Relaxed structures from a DFT study of the etch step (*Ge)(*Si)SiCl2 + Cl(g) → (*Si)SiCl3 + *Ge• (Cl• breaking the Si-Ge back bond, from the Si side; once the site has reacted with 1 Cl2) on Si0.5Ge0.5(100)-(2×1), with one Cl on each dimer atom

They can include metastable forms and reference structures, such as a clean host or a free molecule. Learned potentials proposed many of the starting structures, and made any amorphous part.

A slab (Cl11Ge28H16Si28, net moment 1 μB), relaxed in r2SCAN+rVV10 with the first 32 atoms held:
83
Lattice="11.0667 0 0 0 11.0667 0 0 0 25" pbc="T T F"
H 3.596 0.844 6.008
H 9.13 0.837 6.005
H 4.705 1.918 6.013
H 10.255 1.961 6.027
H 0.814 3.578 6.035
H 6.37 3.603 6.013
H 1.926 4.693 6.019
H 7.489 4.716 6.039
H 9.122 6.337 6.039
H 3.593 6.367 6
H 4.722 7.495 6.027
H 10.248 7.492 6.04
H 0.82 9.111 6.042
H 6.348 9.117 6.04
H 1.931 10.231 6.012
H 7.464 10.232 6.009
Ge 2.767 0 6.954
Ge 8.3 0 6.954
Si 0 2.767 6.954
Ge 5.533 2.767 6.954
Ge 2.767 5.533 6.954
Si 8.3 5.533 6.954
Si 0 8.3 6.954
Si 5.533 8.3 6.954
Si 1.383 1.383 8.337
Ge 6.917 1.383 8.337
Si 4.15 4.15 8.337
Ge 9.683 4.15 8.337
Si 1.383 6.917 8.337
Si 6.917 6.917 8.337
Ge 4.15 9.683 8.337
Ge 9.683 9.683 8.337
Si 2.741 2.796 9.662
Si 0.033 5.526 9.685
Ge 5.538 5.54 9.721
Ge 2.745 8.289 9.734
Si 8.267 8.275 9.703
Si 5.549 11.06 9.706
Ge 11.065 0.045 9.758
Ge 8.329 2.735 9.776
Ge 4.14 1.397 11.012
Ge 9.659 6.858 11.049
Si 1.365 4.138 11.059
Si 6.946 4.162 11.057
Si 1.385 9.699 11.066
Ge 6.908 9.68 11.136
Si 9.697 1.391 11.217
Ge 4.166 6.944 11.203
Ge 5.527 2.856 12.408
Ge 10.999 8.371 12.395
Si 2.801 11.033 12.365
Si 0.067 2.771 12.496
Si 8.312 5.417 12.45
Ge 2.666 5.531 12.526
Ge 8.299 0.004 12.636
Si 5.558 8.329 12.614
Si 1.44 1.302 13.735
Si 7.023 6.852 13.779
Ge 4.122 4.176 13.893
Ge 1.249 6.975 13.887
Si 4.086 9.738 13.884
Ge 6.729 1.428 13.958
Ge 9.734 4.077 13.965
Si 9.735 9.673 13.984
Si 0.525 10.655 15.047
Ge 3.219 2.229 15.061
Si 5.576 5.607 15.113
Ge 8.829 7.733 15.116
Ge 2.182 8.882 15.097
Si 4.914 0.455 15.168
Si 10.578 5.995 15.181
Ge 8.441 2.42 15.439
Cl 8.544 0.226 16.091
Cl 4.654 7.048 16.208
Cl 6.503 4.413 16.5
Cl 0.453 0.238 16.989
Cl 5.252 0.005 17.13
Cl 2.551 2.765 17.076
Cl 0.141 5.687 17.091
Cl 8.187 8.079 17.151
Cl 2.306 8.618 17.248
Cl 9.051 3.026 17.432
Cl 3.506 4.757 18.562

A slab (Cl11Ge28H16Si28, net moment 1 μB), relaxed in r2SCAN+rVV10 with the first 32 atoms held:
83
Lattice="11.0667 0 0 0 11.0667 0 0 0 25" pbc="T T F"
H 3.596 0.844 6.008
H 9.13 0.837 6.005
H 4.705 1.918 6.013
H 10.255 1.961 6.027
H 0.814 3.578 6.035
H 6.37 3.603 6.013
H 1.926 4.693 6.019
H 7.489 4.716 6.039
H 9.122 6.337 6.039
H 3.593 6.367 6
H 4.722 7.495 6.027
H 10.248 7.492 6.04
H 0.82 9.111 6.042
H 6.348 9.117 6.04
H 1.931 10.231 6.012
H 7.464 10.232 6.009
Ge 2.767 0 6.954
Ge 8.3 0 6.954
Si 0 2.767 6.954
Ge 5.533 2.767 6.954
Ge 2.767 5.533 6.954
Si 8.3 5.533 6.954
Si 0 8.3 6.954
Si 5.533 8.3 6.954
Si 1.383 1.383 8.337
Ge 6.917 1.383 8.337
Si 4.15 4.15 8.337
Ge 9.683 4.15 8.337
Si 1.383 6.917 8.337
Si 6.917 6.917 8.337
Ge 4.15 9.683 8.337
Ge 9.683 9.683 8.337
Si 5.527 0.007 9.7
Si 2.749 2.797 9.697
Si 0.048 5.504 9.692
Ge 5.525 5.532 9.72
Ge 2.743 8.289 9.732
Si 8.267 8.286 9.673
Ge 0.002 0.047 9.76
Ge 8.337 2.742 9.773
Si 6.934 4.15 11.048
Ge 9.665 6.874 10.99
Ge 4.156 1.4 11.07
Si 1.355 4.119 11.122
Si 1.406 9.714 11.068
Ge 6.884 9.67 11.079
Si 9.725 1.42 11.216
Ge 4.134 6.919 11.202
Si 2.735 0.024 12.417
Si 8.229 5.54 12.362
Ge 0.014 8.286 12.351
Ge 5.659 2.77 12.48
Ge 8.329 11.023 12.521
Si 0.021 2.794 12.602
Ge 2.718 5.47 12.6
Si 5.498 8.369 12.552
Si 6.943 6.946 13.722
Si 9.756 9.617 13.794
Si 4.095 9.793 13.843
Si 1.399 1.318 13.915
Ge 4.227 4.077 13.937
Ge 9.618 4.316 13.886
Ge 6.972 1.317 14.019
Ge 1.294 6.954 13.964
Ge 8.745 7.844 15.031
Si 5.603 5.632 15.097
Ge 2.21 8.931 15.082
Si 0.398 10.562 15.058
Si 5.047 0.416 15.167
Ge 3.306 2.169 15.16
Si 10.486 6.13 15.186
Ge 8.611 2.634 15.429
Cl 10.773 2.483 16.08
Cl 4.397 6.829 16.212
Cl 6.834 4.782 16.507
Cl 8.001 8.348 16.994
Cl 10.776 10.572 16.991
Cl 5.365 10.854 17.08
Cl 2.899 2.707 17.211
Cl 10.858 5.765 17.152
Cl 2.468 8.893 17.273
Cl 7.949 2.093 17.43
Cl 2.547 6.907 19.098

A slab (Cl11Ge28H16Si28, net moment 1 μB), relaxed in r2SCAN+rVV10 with the first 32 atoms held:
83
Lattice="11.0667 0 0 0 11.0667 0 0 0 25" pbc="T T F"
H 3.596 0.844 6.008
H 9.13 0.837 6.006
H 4.704 1.918 6.013
H 10.255 1.961 6.027
H 0.814 3.578 6.035
H 6.37 3.603 6.013
H 1.926 4.693 6.019
H 7.489 4.716 6.039
H 9.122 6.337 6.039
H 3.593 6.368 6
H 4.722 7.494 6.027
H 10.248 7.492 6.04
H 0.82 9.111 6.042
H 6.348 9.117 6.04
H 1.931 10.231 6.012
H 7.464 10.232 6.009
Ge 2.767 0 6.954
Ge 8.3 0 6.954
Si 0 2.767 6.954
Ge 5.533 2.767 6.954
Ge 2.767 5.533 6.954
Si 8.3 5.533 6.954
Si 0 8.3 6.954
Si 5.533 8.3 6.954
Si 1.383 1.383 8.337
Ge 6.917 1.383 8.337
Si 4.15 4.15 8.337
Ge 9.683 4.15 8.337
Si 1.383 6.917 8.337
Si 6.917 6.917 8.337
Ge 4.15 9.683 8.337
Ge 9.683 9.683 8.337
Si 2.734 2.799 9.667
Si 0.003 5.531 9.706
Ge 5.534 5.547 9.729
Ge 2.772 8.281 9.727
Si 8.264 8.27 9.683
Si 5.55 11.037 9.704
Ge 0.01 0.043 9.754
Ge 8.327 2.762 9.777
Ge 4.137 1.378 10.992
Si 1.431 9.704 11.043
Si 1.342 4.136 11.068
Si 6.944 4.187 11.078
Ge 9.607 6.88 11.078
Ge 6.885 9.605 11.123
Si 9.704 1.405 11.189
Ge 4.183 6.958 11.23
Ge 0.03 8.321 12.346
Ge 5.589 2.771 12.367
Si 2.795 11.053 12.382
Si 0.025 2.784 12.52
Ge 2.705 5.505 12.509
Si 8.184 5.533 12.538
Ge 8.352 10.976 12.506
Si 5.548 8.334 12.716
Si 1.433 1.332 13.754
Ge 6.844 1.255 13.826
Ge 4.212 4.141 13.806
Si 9.843 9.675 13.835
Ge 9.693 4.24 13.888
Ge 1.329 6.957 13.9
Si 4.11 9.807 13.935
Si 6.95 6.93 14.077
Ge 3.224 2.289 15.008
Si 0.531 10.66 15.035
Si 4.958 0.583 15.144
Ge 8.185 2.771 15.141
Ge 8.966 7.88 15.096
Ge 2.215 8.892 15.09
Si 10.6 6.053 15.165
Cl 6.359 3.748 15.899
Si 5.959 6.617 16.226
Cl 4.088 5.82 16.484
Cl 5.672 8.619 16.567
Cl 0.353 0.09 17.003
Cl 9.008 2.13 17.006
Cl 2.602 2.806 17.015
Cl 5.413 0.529 17.144
Cl 11.051 5.535 17.089
Cl 8.972 8.727 17.098
Cl 2.384 8.542 17.218
Cl 7.156 6.064 17.783
